Relaxed structures from a DFT study of C on Si's site near the interface of SiO2 on 4H-SiC(1-100)

They can include metastable forms and reference structures, such as a clean host or a free molecule. Learned potentials proposed many of the starting structures, and made any amorphous part.

A periodic cell (C81H4O69Si111, charge -1, net moment 1 μB), relaxed in r2SCAN:
265
Lattice="12.3112 0 0 0 10.0772 0 -0.1149 0.7693 25.09" pbc="T T T"
C 4.617 7.195 0.149
Si 7.632 5.168 0.189
Si 4.539 5.28 0.173
C 7.769 7.073 0.204
C 1.501 7.187 0.237
H 3.049 10.036 0.172
Si 1.489 5.296 0.316
Si 10.758 5.147 0.352
C 10.751 7.04 0.37
Si 6.106 2.695 1.142
Si 3.037 2.786 1.126
C 9.161 4.545 1.128
C 6.084 4.58 1.053
Si 3.07 7.767 1.13
Si 6.172 7.775 1.058
Si 9.193 2.7 1.229
Si 12.304 2.654 1.16
C -0.002 4.54 1.173
C 3.046 4.68 1.183
Si 9.222 7.762 1.2
Si 12.29 7.764 1.184
C 3.055 9.635 1.196
C 12.243 9.643 1.191
C 6.177 9.659 1.16
C 9.201 9.657 1.179
Si 1.509 0.199 2.042
Si 4.602 0.208 2.028
C 1.538 2.091 2.029
C 4.561 2.107 2.008
Si 7.673 0.194 2.095
Si 10.732 0.19 2.099
C 7.642 2.091 2.07
C 10.751 2.085 2.071
Si 6.12 5.222 2.882
Si 9.189 5.217 2.921
C 3.071 7.143 2.913
C 6.159 7.122 2.853
C 9.214 7.113 2.946
C 12.295 7.107 2.938
Si 12.291 5.205 2.952
Si 3.057 5.255 2.952
Si 1.52 2.711 3.82
Si 4.58 2.716 3.808
Si 7.66 2.711 3.837
Si 10.749 2.708 3.839
C 1.521 4.6 3.838
C 4.596 4.607 3.811
C 7.652 4.599 3.805
C 10.735 4.595 3.815
Si 7.673 7.741 3.82
Si 10.755 7.736 3.839
Si 1.528 7.751 3.818
Si 4.617 7.757 3.792
C 1.509 9.64 3.816
C 4.604 9.646 3.806
C 7.675 9.629 3.847
C 10.742 9.626 3.851
Si 3.054 0.189 4.703
Si 6.132 0.192 4.717
Si 9.211 0.186 4.741
Si 12.287 0.189 4.724
C -0.022 2.085 4.707
C 3.051 2.086 4.701
C 6.121 2.088 4.699
C 9.207 2.085 4.72
Si 1.512 5.23 5.619
Si 4.599 5.234 5.598
Si 7.668 5.233 5.598
Si 10.743 5.23 5.604
C 1.532 7.124 5.585
C 4.616 7.131 5.581
C 7.676 7.124 5.592
C 10.753 7.12 5.603
Si 3.044 2.71 6.48
Si 6.131 2.715 6.476
Si 9.216 2.713 6.503
Si 12.277 2.709 6.49
C 3.058 4.601 6.497
C 6.13 4.603 6.481
C 9.209 4.601 6.487
C 12.275 4.596 6.493
Si -0.011 7.743 6.486
Si 3.067 7.745 6.484
Si 9.216 7.747 6.503
Si 6.153 7.751 6.498
C -0.026 9.633 6.489
C 3.051 9.636 6.477
C 6.137 9.641 6.486
C 9.213 9.637 6.503
C 4.591 2.086 7.333
C 1.499 2.081 7.36
C 7.67 2.098 7.37
C 10.752 2.082 7.395
Si 1.505 10.262 7.38
Si 4.59 10.267 7.36
Si 7.677 10.276 7.381
Si 10.753 10.261 7.404
C -0.008 7.12 8.231
Si 3.055 5.229 8.292
Si 6.138 5.237 8.264
Si 9.22 5.238 8.281
Si 12.257 5.232 8.288
C 3.075 7.122 8.263
C 6.171 7.128 8.281
C 9.221 7.129 8.27
Si 1.479 2.7 9.137
Si 4.59 2.716 9.091
C 7.671 4.628 9.141
Si 4.627 7.74 9.149
C 4.591 9.626 9.122
C 7.67 9.65 9.143
Si 7.673 2.725 9.154
Si 10.747 2.702 9.196
C 1.488 4.588 9.153
C 4.611 4.604 9.177
C 10.724 4.579 9.204
Si 1.514 7.732 9.152
Si 10.77 7.722 9.191
Si 7.715 7.776 9.202
C 1.498 9.626 9.153
C 10.752 9.629 9.171
C 3.049 2.052 9.918
C 6.107 2.091 9.969
Si 3.049 10.229 10.012
Si 6.118 10.283 9.999
C -0.018 2.085 10.112
C 9.194 2.053 10.05
Si 9.205 10.23 10.064
Si -0.037 10.255 10.087
C 10.873 7.078 10.849
Si 1.473 5.238 10.928
Si 7.707 5.313 10.906
C 1.554 7.122 10.93
C 4.664 7.124 10.928
Si 4.652 5.235 10.995
Si 10.745 5.302 11.01
C 7.741 7.28 11.063
Si 3.02 2.707 11.617
Si 6.064 2.712 11.72
Si 9.205 2.693 11.811
C 3.034 4.59 11.752
C 9.154 4.575 11.807
Si 3.107 7.697 11.773
Si 12.251 7.721 11.762
Si 6.132 7.848 11.845
C 3.056 9.572 11.796
C 9.106 9.552 11.849
C 6.09 9.713 11.764
Si -0.037 2.726 11.94
C -0.046 4.614 11.945
C 6.225 4.591 11.869
C -0.037 9.595 11.872
C 8.714 8.072 11.994
C 4.506 2.116 12.592
C 7.589 2.142 12.644
C 1.6 2.032 12.651
C 10.703 2.003 12.706
Si 1.537 10.204 12.68
Si 4.557 10.304 12.651
Si 7.593 10.36 12.671
Si 10.711 10.179 12.763
O 8.718 4.947 13.19
O 3.276 6.928 13.235
O -0.055 7.095 13.294
O 8.806 7.65 13.34
Si 7.167 4.468 13.53
Si 2.976 5.339 13.456
O 6.247 7.55 13.491
Si 0.076 5.503 13.603
H 10.633 2.355 13.746
O 7.288 2.855 13.904
O 2.11 2.508 13.957
Si 3.749 2.782 14.124
H 4.589 9.854 14.059
O 1.555 5.243 14.211
O 1.698 9.71 14.222
O 7.517 9.777 14.203
O 3.988 4.407 14.344
Si 7.55 8.146 14.306
O 10.788 9.755 14.355
O 11.378 5.105 14.81
O 6.636 5.152 14.863
O 4.187 2.076 15.49
O 2.791 7.739 15.742
Si 1.749 8.991 15.658
O 7.66 7.823 15.893
Si 11.179 9.389 15.881
O 0.231 8.506 15.982
Si 11.33 4.697 16.365
Si 6.104 5.162 16.379
O 11.004 3.111 16.463
O 5.08 6.417 16.482
O 9.962 8.666 16.634
O 11.507 0.625 16.757
Si 3.981 7.529 16.831
O 2.271 10.091 16.75
Si 4.189 2.841 16.912
O 5.48 3.785 16.959
O 2.951 3.866 17.096
O 0.442 4.937 17.146
O 10.127 5.471 17.104
O 4.619 9.029 17.101
Si 8.493 8.351 17.22
O 7.42 5.251 17.267
Si 11.691 2.032 17.45
O 0.93 2.425 17.703
Si 3.577 10.153 17.718
Si 1.526 3.93 17.83
O 4.161 1.577 17.936
O 7.766 9.642 17.947
Si 8.792 5.538 18.012
O 3.24 7.107 18.218
O 8.639 7.147 18.336
O 11.034 2.123 18.921
O 8.892 4.372 19.159
O 3.179 9.599 19.194
O 1.807 4.331 19.372
Si 8.014 10.202 19.483
Si 3.327 8.019 19.556
O 9.587 9.788 19.611
O 7.888 1.786 19.774
O 4.811 7.773 20.143
Si 8.56 3.248 20.314
O 11.688 8.152 20.349
Si 11.282 2.154 20.521
O 2.082 7.606 20.475
O 7.01 9.314 20.459
Si 10.667 9.372 20.737
Si 1.205 4.336 20.87
O 0.199 3.077 21.009
O 11.537 10.713 21.04
O 9.906 2.785 21.092
O 0.388 5.734 21.064
Si 0.608 7.342 21.074
Si 6.108 8.066 21.059
O 6.931 6.673 21.232
O 7.784 4.176 21.439
O 2.436 4.143 21.942
O 9.668 8.981 21.938
Si 7.801 5.648 22.159
O 9.241 6.43 22.34
O 5.493 8.345 22.522
O 0.619 7.901 22.577
Si 9.373 7.896 23.066
O 2.941 8.967 23.11
Si 2.747 4.51 23.491
Si 1.411 8.794 23.648
Si 4.48 8.93 23.613
O 4.099 5.421 23.749
O 7.315 5.473 23.71
O 0.773 10.309 23.682
O 4.973 10.497 23.736
O 7.651 0.903 23.858
O 10.499 0.875 23.887
O 1.464 5.426 23.903
O 7.996 8.243 23.898
H 10.699 5.501 24.031
O 10.651 8.13 24.04
Si 11.988 1.042 24.566
Si 6.177 1.12 24.559
Si 9.075 1.209 24.604
O 2.865 3.263 24.565
O 5.965 2.73 24.749
O -0.087 2.661 24.765
O 9.084 2.832 24.814

A periodic cell (C81H4O69Si111, charge -1, net moment 1 μB), relaxed in r2SCAN:
265
Lattice="12.3112 0 0 0 10.0772 0 -0.1149 0.7693 25.09" pbc="T T T"
C 4.602 7.196 0.143
Si 7.621 5.165 0.183
Si 4.525 5.281 0.174
C 7.758 7.071 0.197
C 1.485 7.188 0.231
H 3.028 10.038 0.172
Si 1.474 5.297 0.315
Si 10.746 5.147 0.352
C 10.739 7.039 0.365
C 6.071 4.579 1.048
Si 6.092 2.695 1.139
Si 3.022 2.786 1.131
C 9.15 4.545 1.127
Si 3.05 7.768 1.126
Si 6.159 7.775 1.051
Si 9.182 2.7 1.228
Si 12.291 2.655 1.164
C 12.297 4.542 1.177
C 3.029 4.681 1.184
Si 9.21 7.761 1.195
Si 12.277 7.765 1.183
C 3.038 9.637 1.195
C 12.231 9.643 1.192
C 6.163 9.659 1.157
C 9.189 9.657 1.177
Si 1.494 0.199 2.048
Si 4.587 0.208 2.024
C 1.522 2.093 2.037
C 4.547 2.106 2.005
Si 7.661 0.194 2.092
Si 10.72 0.191 2.1
C 7.63 2.09 2.067
C 10.739 2.086 2.075
C 6.14 7.122 2.846
Si 6.104 5.222 2.877
Si 9.175 5.218 2.92
C 3.04 7.145 2.911
C 9.202 7.114 2.943
C 12.278 7.109 2.94
Si 12.276 5.208 2.955
Si 3.037 5.257 2.952
Si 1.505 2.714 3.827
Si 4.565 2.715 3.804
Si 7.646 2.711 3.833
Si 10.735 2.71 3.843
C 1.503 4.605 3.848
C 4.577 4.605 3.803
C 7.638 4.599 3.799
C 10.721 4.598 3.819
Si 7.657 7.741 3.811
Si 10.741 7.739 3.842
Si 1.502 7.754 3.833
Si 4.589 7.758 3.778
C 1.492 9.642 3.824
C 4.587 9.647 3.8
C 7.663 9.63 3.843
C 10.731 9.628 3.854
Si 3.042 0.19 4.706
Si 6.117 0.192 4.71
Si 9.197 0.188 4.74
Si 12.273 0.192 4.733
C 3.037 2.087 4.703
C 6.106 2.085 4.69
C 9.194 2.087 4.72
C 12.274 2.091 4.72
Si 1.492 5.236 5.632
Si 4.579 5.233 5.587
Si 7.649 5.232 5.592
Si 10.724 5.234 5.608
C 1.491 7.13 5.618
C 4.574 7.129 5.552
C 7.656 7.124 5.58
C 10.736 7.124 5.609
Si 3.035 2.713 6.482
Si 6.118 2.707 6.467
Si 9.197 2.715 6.503
Si 12.264 2.721 6.503
C 3.041 4.603 6.499
C 6.109 4.593 6.462
C 9.193 4.603 6.486
C 12.254 4.61 6.515
Si 3.045 7.747 6.489
Si 6.109 7.748 6.457
Si 9.195 7.75 6.497
Si 12.257 7.752 6.529
C 3.038 9.638 6.481
C 6.121 9.636 6.473
C 9.209 9.639 6.502
C 12.271 9.642 6.505
C 4.579 2.081 7.331
C 1.487 2.091 7.369
C 7.656 2.073 7.354
C 10.738 2.109 7.415
Si 1.499 10.272 7.386
Si 4.585 10.261 7.362
Si 7.664 10.258 7.379
Si 10.74 10.282 7.408
Si 6.12 5.231 8.242
C 6.11 7.119 8.192
Si 3.044 5.232 8.294
Si 9.19 5.24 8.28
Si 12.236 5.244 8.315
C 3.04 7.125 8.273
C 9.194 7.13 8.259
C 12.237 7.135 8.329
Si 1.48 2.713 9.145
Si 4.59 2.708 9.089
Si 7.659 2.697 9.131
C 7.651 4.566 9.091
Si 4.617 7.723 9.147
C 4.593 9.613 9.123
C 7.68 9.623 9.14
Si 10.736 2.738 9.222
C 1.476 4.602 9.163
C 4.6 4.596 9.17
Si 7.64 7.721 9.151
Si 1.495 7.755 9.17
Si 10.675 7.778 9.237
C 1.497 9.644 9.164
C 10.758 9.658 9.176
C 10.703 4.645 9.257
C 3.046 2.054 9.924
C 6.101 2.056 9.959
Si 3.064 10.231 10.016
Si 6.137 10.246 9.999
C -0.022 2.122 10.129
C 9.19 2.064 10.052
Si 9.218 10.245 10.063
Si -0.024 10.292 10.1
Si 7.612 5.263 10.831
C 7.539 7.049 10.791
Si 1.465 5.257 10.933
C 1.496 7.144 10.945
C 4.633 7.116 10.94
Si 4.649 5.227 10.988
Si 10.638 5.355 11.089
C 10.602 7.307 11.124
Si 3.04 2.708 11.624
Si 6.07 2.655 11.714
Si 9.208 2.708 11.811
C 3.023 4.594 11.751
C 9.084 4.583 11.811
Si 3.102 7.702 11.781
Si -0.038 7.81 11.843
Si 6.24 7.756 11.776
C 3.086 9.576 11.8
C 6.16 9.647 11.762
Si -0.024 2.794 11.949
C 6.187 4.514 11.86
C 12.235 4.702 11.943
C 9.328 9.597 11.851
C 0.014 9.666 11.9
C 9.578 8.101 12.011
C 4.518 2.075 12.603
C 7.617 2.083 12.618
Si 7.697 10.281 12.63
C 1.613 2.076 12.667
C 10.736 2.113 12.743
Si 1.595 10.251 12.691
Si 4.62 10.255 12.655
Si 10.804 10.318 12.811
O 8.653 4.949 13.183
O 3.267 6.929 13.242
O -0.026 7.148 13.348
O 9.235 7.618 13.289
O 6.562 7.426 13.401
Si 7.119 4.416 13.508
Si 2.986 5.335 13.455
Si 0.089 5.545 13.625
H 10.66 2.509 13.766
O 7.308 2.797 13.88
O 2.134 2.526 13.975
Si 3.78 2.773 14.135
O 7.726 9.663 14.144
H 4.654 9.796 14.061
O 1.562 5.243 14.211
Si 7.872 8.035 14.179
O 1.768 9.748 14.228
O 3.995 4.404 14.339
O 10.881 9.841 14.389
O 6.572 5.066 14.848
O 11.389 5.135 14.821
O 4.232 2.092 15.51
O 2.889 7.769 15.725
Si 1.836 9.012 15.654
O 7.904 7.716 15.782
Si 11.277 9.409 15.899
O 0.322 8.512 15.969
O 11.091 3.098 16.44
Si 11.389 4.691 16.37
Si 6.141 5.143 16.385
O 5.16 6.431 16.521
O 10.081 8.668 16.664
O 11.617 0.617 16.803
Si 4.049 7.54 16.845
O 2.344 10.107 16.755
Si 4.233 2.842 16.941
O 5.516 3.791 17.023
O 2.996 3.869 17.12
O 0.506 4.941 17.133
O 10.202 5.44 17.148
O 4.684 9.033 17.149
O 7.508 5.216 17.19
Si 8.592 8.308 17.168
Si 11.751 2.039 17.469
Si 3.63 10.155 17.747
O 0.979 2.438 17.761
Si 1.573 3.944 17.853
O 7.818 9.588 17.883
O 4.211 1.578 17.965
Si 8.836 5.51 18.002
O 3.252 7.112 18.2
O 8.684 7.121 18.309
O 11.04 2.14 18.913
O 8.89 4.35 19.155
O 3.198 9.593 19.211
O 1.831 4.363 19.392
Si 8.023 10.167 19.427
Si 3.327 8.005 19.552
O 9.595 9.772 19.59
O 7.892 1.756 19.734
O 4.803 7.737 20.146
Si 8.552 3.22 20.299
O 11.684 8.14 20.338
O 7.007 9.283 20.4
Si 11.28 2.147 20.515
O 2.073 7.59 20.457
Si 10.665 9.362 20.725
Si 1.202 4.337 20.878
O 0.195 3.076 21
Si 6.107 8.053 21.043
O 11.538 10.704 21.024
O 9.895 2.757 21.087
O 0.377 5.729 21.078
Si 0.602 7.336 21.068
O 6.928 6.659 21.232
O 7.78 4.156 21.427
O 9.664 8.971 21.926
O 2.427 4.133 21.953
Si 7.799 5.629 22.152
O 9.236 6.419 22.336
O 5.495 8.361 22.505
O 0.614 7.909 22.566
Si 9.368 7.887 23.057
O 2.933 8.966 23.103
Si 2.734 4.506 23.498
Si 1.402 8.797 23.642
Si 4.474 8.931 23.602
O 7.312 5.46 23.705
O 0.765 10.312 23.682
O 4.961 10.498 23.733
O 4.086 5.418 23.752
O 7.641 0.903 23.857
O 10.49 0.873 23.886
O 1.449 5.425 23.904
O 7.991 8.238 23.89
H 10.69 5.498 24.032
O 10.644 8.125 24.034
Si 11.978 1.042 24.567
Si 6.165 1.12 24.556
Si 9.066 1.209 24.602
O 2.849 3.26 24.572
O 5.952 2.73 24.746
O -0.099 2.662 24.768
O 9.077 2.831 24.814

A periodic cell (C81H4O69Si111, charge +1, net moment 1 μB), relaxed in r2SCAN:
265
Lattice="12.3112 0 0 0 10.0772 0 -0.1149 0.7693 25.09" pbc="T T T"
C 4.612 7.199 0.149
Si 7.628 5.172 0.185
Si 4.535 5.285 0.169
C 7.764 7.077 0.202
C 1.497 7.19 0.236
H 3.043 10.039 0.171
Si 10.756 5.152 0.347
Si 1.487 5.3 0.311
C 10.747 7.044 0.367
Si 6.167 7.781 1.049
Si 6.101 2.701 1.137
Si 3.034 2.792 1.123
C 6.08 4.585 1.055
C 9.159 4.55 1.129
Si 3.064 7.772 1.123
Si 9.19 2.707 1.224
Si 12.301 2.66 1.156
C -0.004 4.545 1.175
C 3.042 4.685 1.186
Si 9.218 7.768 1.192
Si 12.287 7.769 1.175
C 3.05 9.64 1.196
C 12.24 9.648 1.19
C 6.172 9.665 1.157
C 9.197 9.663 1.176
Si 1.504 0.204 2.035
Si 4.598 0.214 2.018
C 1.534 2.097 2.032
C 4.558 2.112 2.01
Si 7.669 0.2 2.084
Si 10.728 0.196 2.089
C 7.638 2.097 2.07
C 10.748 2.091 2.072
Si 6.115 5.228 2.874
Si 9.185 5.223 2.913
Si 12.289 5.211 2.945
Si 3.053 5.261 2.946
C 3.064 7.149 2.917
C 6.153 7.128 2.853
C 9.211 7.119 2.947
C 12.291 7.112 2.94
Si 1.518 2.717 3.813
Si 4.576 2.722 3.799
Si 7.655 2.719 3.827
Si 10.746 2.714 3.831
C 1.518 4.606 3.842
C 4.592 4.613 3.813
C 7.649 4.607 3.806
C 10.732 4.602 3.818
Si 7.667 7.748 3.805
Si 10.752 7.743 3.827
Si 1.522 7.758 3.812
Si 4.612 7.764 3.782
C 1.505 9.645 3.819
C 7.671 9.636 3.845
C 4.599 9.652 3.805
C 10.739 9.632 3.851
Si 3.05 0.196 4.694
Si 6.126 0.201 4.703
Si 9.206 0.195 4.725
Si 12.284 0.195 4.713
C 3.048 2.092 4.704
C 6.117 2.096 4.7
C 9.203 2.093 4.721
C 12.285 2.091 4.711
Si 1.511 5.235 5.611
Si 4.595 5.24 5.589
Si 7.663 5.24 5.586
Si 10.741 5.236 5.594
C 1.524 7.13 5.598
C 4.609 7.137 5.583
C 7.67 7.132 5.59
C 10.749 7.127 5.607
Si 3.042 2.716 6.471
Si 6.125 2.724 6.465
Si 9.211 2.722 6.491
Si 12.278 2.714 6.48
C 3.057 4.607 6.502
C 6.128 4.611 6.484
C 9.207 4.61 6.491
C 12.272 4.602 6.496
Si -0.019 7.751 6.477
Si 3.064 7.753 6.477
Si 6.146 7.762 6.48
Si 9.207 7.758 6.478
C -0.03 9.638 6.494
C 3.047 9.642 6.48
C 6.131 9.65 6.483
C 9.208 9.646 6.502
C 4.589 2.093 7.336
Si 4.585 10.276 7.35
C 1.496 2.087 7.364
C 7.666 2.111 7.372
C 10.749 2.093 7.398
Si 1.504 10.27 7.371
Si 7.667 10.292 7.358
Si 10.749 10.277 7.382
Si 3.057 5.231 8.284
Si 6.133 5.243 8.253
Si 9.217 5.241 8.268
Si 12.266 5.223 8.276
C -0.012 7.118 8.255
C 3.072 7.127 8.272
C 6.168 7.136 8.279
C 9.214 7.136 8.266
Si 1.484 2.701 9.132
Si 4.587 2.721 9.085
Si 7.665 2.73 9.145
C 7.67 4.644 9.149
Si 1.521 7.744 9.15
Si 4.626 7.751 9.138
Si 10.755 7.759 9.124
C 4.588 9.632 9.125
C 7.66 9.663 9.132
Si 10.752 2.699 9.186
C 1.491 4.591 9.158
C 4.614 4.609 9.182
C 10.727 4.585 9.209
Si 7.705 7.799 9.159
C 1.495 9.631 9.159
C 10.749 9.642 9.171
C 3.05 2.058 9.926
C 6.106 2.096 9.974
C 9.193 2.059 10.05
Si 3.048 10.239 10.009
Si 9.194 10.243 10.024
Si 6.109 10.293 9.987
C -0.018 2.088 10.118
Si -0.031 10.265 10.083
C 10.925 7.065 10.817
Si 1.487 5.225 10.927
Si 7.691 5.288 10.91
C 1.545 7.119 10.936
C 4.681 7.124 10.928
Si 4.652 5.227 10.992
Si 10.748 5.236 11.012
C 7.794 7.297 11.048
Si 3.026 2.71 11.623
Si 6.059 2.709 11.72
Si 9.217 2.69 11.803
C 3.04 4.597 11.76
C 9.148 4.589 11.825
Si 3.114 7.707 11.786
Si -0.006 7.75 11.809
C 9.129 9.509 11.816
C 3.056 9.577 11.798
C 6.093 9.71 11.768
Si -0.028 2.72 11.942
C -0.041 4.616 11.946
C 6.231 4.588 11.883
Si 6.107 7.856 11.866
C -0.042 9.605 11.885
C 8.688 8.091 11.978
C 4.51 2.12 12.605
C 7.606 2.138 12.631
C 1.606 2.042 12.664
C 10.702 2.004 12.717
Si 1.548 10.216 12.704
Si 4.55 10.313 12.664
Si 7.568 10.361 12.686
Si 10.728 10.189 12.809
O 8.721 4.957 13.197
O 3.294 6.938 13.236
O 8.781 7.669 13.246
O 12.191 7.089 13.304
Si 2.985 5.349 13.467
O 6.274 7.535 13.496
Si 7.171 4.453 13.554
Si 0.064 5.495 13.624
H 10.626 2.366 13.755
O 7.33 2.833 13.895
O 2.109 2.524 13.963
Si 3.75 2.79 14.148
H 4.606 9.844 14.064
O 1.554 5.273 14.199
O 1.706 9.7 14.228
O 7.554 9.759 14.201
O 3.992 4.416 14.345
Si 7.543 8.137 14.345
O 10.771 9.724 14.371
O 11.368 5.079 14.811
O 6.637 5.131 14.877
O 4.199 2.078 15.498
O 2.809 7.732 15.738
Si 1.767 8.982 15.677
O 7.708 7.794 15.894
Si 11.196 9.374 15.912
O 0.245 8.489 15.969
Si 11.332 4.677 16.382
Si 6.107 5.152 16.408
O 11.008 3.093 16.464
O 5.095 6.417 16.474
O 9.979 8.642 16.646
O 11.527 0.619 16.749
Si 3.989 7.521 16.848
O 2.282 10.087 16.755
Si 4.192 2.831 16.937
O 5.486 3.774 16.971
O 2.954 3.858 17.094
O 0.452 4.927 17.131
O 10.128 5.459 17.103
O 4.627 9.022 17.104
O 7.436 5.249 17.266
Si 8.521 8.335 17.263
Si 11.699 2.023 17.466
O 0.936 2.419 17.704
Si 3.584 10.139 17.739
Si 1.531 3.924 17.841
O 4.167 1.563 17.947
O 7.77 9.623 17.945
Si 8.803 5.513 18.033
O 3.241 7.093 18.22
O 8.654 7.125 18.357
O 11.034 2.105 18.926
O 8.899 4.344 19.163
O 3.176 9.577 19.203
O 1.805 4.332 19.375
Si 8.015 10.189 19.494
Si 3.324 7.996 19.571
O 9.588 9.766 19.6
O 7.89 1.77 19.779
O 4.81 7.753 20.145
Si 8.562 3.228 20.329
O 11.681 8.131 20.345
Si 11.286 2.135 20.531
O 2.075 7.581 20.477
O 7.007 9.297 20.453
Si 10.666 9.354 20.735
Si 1.203 4.326 20.877
O 0.206 3.058 21.005
O 11.539 10.693 21.038
O 9.91 2.764 21.101
O 0.378 5.717 21.074
Si 0.598 7.325 21.078
Si 6.106 8.051 21.062
O 6.932 6.66 21.234
O 7.789 4.165 21.444
O 2.437 4.136 21.943
O 9.659 8.976 21.934
Si 7.801 5.638 22.163
O 9.238 6.424 22.351
O 5.492 8.339 22.523
O 0.61 7.898 22.577
Si 9.368 7.894 23.064
O 2.936 8.963 23.106
Si 2.747 4.507 23.488
Si 1.406 8.795 23.639
Si 4.475 8.932 23.606
O 7.309 5.467 23.714
O 0.772 10.31 23.682
O 4.966 10.498 23.734
O 4.098 5.42 23.752
O 7.647 0.908 23.855
O 10.496 0.88 23.884
O 1.463 5.424 23.904
O 7.992 8.247 23.9
H 10.698 5.497 24.029
O 10.645 8.136 24.04
Si 6.171 1.125 24.549
Si 11.986 1.046 24.558
Si 9.072 1.215 24.594
O 2.863 3.264 24.57
O 5.959 2.734 24.748
O -0.089 2.665 24.766
O 9.081 2.837 24.813
